Relaxed surfaces of LaYBi (I4/mmm)

Miller indices refer to the conventional cell with roughly a = 4.7 Å, c = 18.2 Å. A slab's termination, or an adsorbate's site, needn't be the most stable one. Unless it was free, the lattice is the bulk crystal's, which may come from another functional.

A (001) slab (4 Bi, 4 La and 4 Y atoms, net moment 6.9 μB), relaxed in r2SCAN:
12
Lattice="4.6913 0 0 0 4.6913 0 0 0 31.0466" pbc="T T F"
La 0 0 8.105
Bi 2.346 2.346 8.658
Y 2.346 0 11.034
Y 0 2.346 11.034
Bi 2.346 2.346 13.377
La 0 0 14.232
La 2.346 2.346 16.815
Bi 0 0 17.67
Y 2.346 0 20.013
Y 0 2.346 20.013
Bi 0 0 22.388
La 2.346 2.346 22.941

A (001) slab with Bi2Y4 beyond the crystal's formula (8 Bi, 6 La and 10 Y atoms, net moment 13.6 μB), relaxed in r2SCAN:
24
Lattice="4.6913 0 0 0 9.3826 0 0 0 31.0466" pbc="T T F"
La 0 0.001 8.12
Y 0 4.691 8.4
Bi 2.346 2.404 8.626
Bi 2.346 6.98 8.625
Y 2.346 0.001 11.001
Y 0 2.341 11.035
Y 0 7.042 11.032
Y 2.346 4.691 11.06
Bi 2.346 2.34 13.382
Bi 2.346 7.044 13.376
La 0 0 14.228
La 0 4.692 14.24
La 2.346 2.345 16.819
La 2.346 7.036 16.807
Bi 0 0.006 17.664
Bi 0 4.685 17.67
Y 2.346 0.004 20.012
Y 0 2.344 20.045
Y 2.346 4.686 20.014
Y 0 7.037 19.986
Bi 0 4.748 22.422
Bi 0 9.324 22.42
Y 2.346 7.037 22.647
La 2.346 2.344 22.927

A (001) slab with La4Y2 beyond the crystal's formula (6 Bi, 10 La and 8 Y atoms, net moment 4.8 μB), relaxed in r2SCAN:
24
Lattice="4.6913 0 0 0 9.3826 0 0 0 31.0466" pbc="T T F"
La 0 4.791 8.031
La 0 9.285 8.035
La 2.346 2.346 8.315
Bi 2.346 7.035 8.777
Y 0 2.35 10.886
Y 2.346 0.124 10.975
Y 2.346 4.57 10.982
Y 0 7.034 11.061
Bi 2.346 7.038 13.343
Bi 2.346 2.345 13.41
La 0 0.007 14.212
La 0 4.685 14.243
La 2.346 2.339 16.834
La 2.346 7.043 16.804
Bi 0 0 17.637
Bi 0 4.691 17.704
Y 2.346 4.694 19.985
Y 0 2.221 20.072
Y 0 7.158 20.064
Y 2.346 9.378 20.161
Bi 0 4.693 22.269
La 0 0 22.731
La 2.346 2.443 23.011
La 2.346 6.938 23.015

A (001) slab with Bi2La2 beyond the crystal's formula (4 Bi, 4 La and 2 Y atoms, net moment 3.6 μB), relaxed in r2SCAN:
10
Lattice="4.6913 0 0 0 4.6913 0 0 0 28.9602" pbc="T T F"
Bi 0 0 8.116
La 2.346 2.346 8.544
La 0 0 11.38
Bi 2.346 2.346 12.085
Y 2.346 0 14.48
Y 0 2.346 14.48
Bi 2.346 2.346 16.875
La 0 0 17.58
La 2.346 2.346 20.416
Bi 0 0 20.844
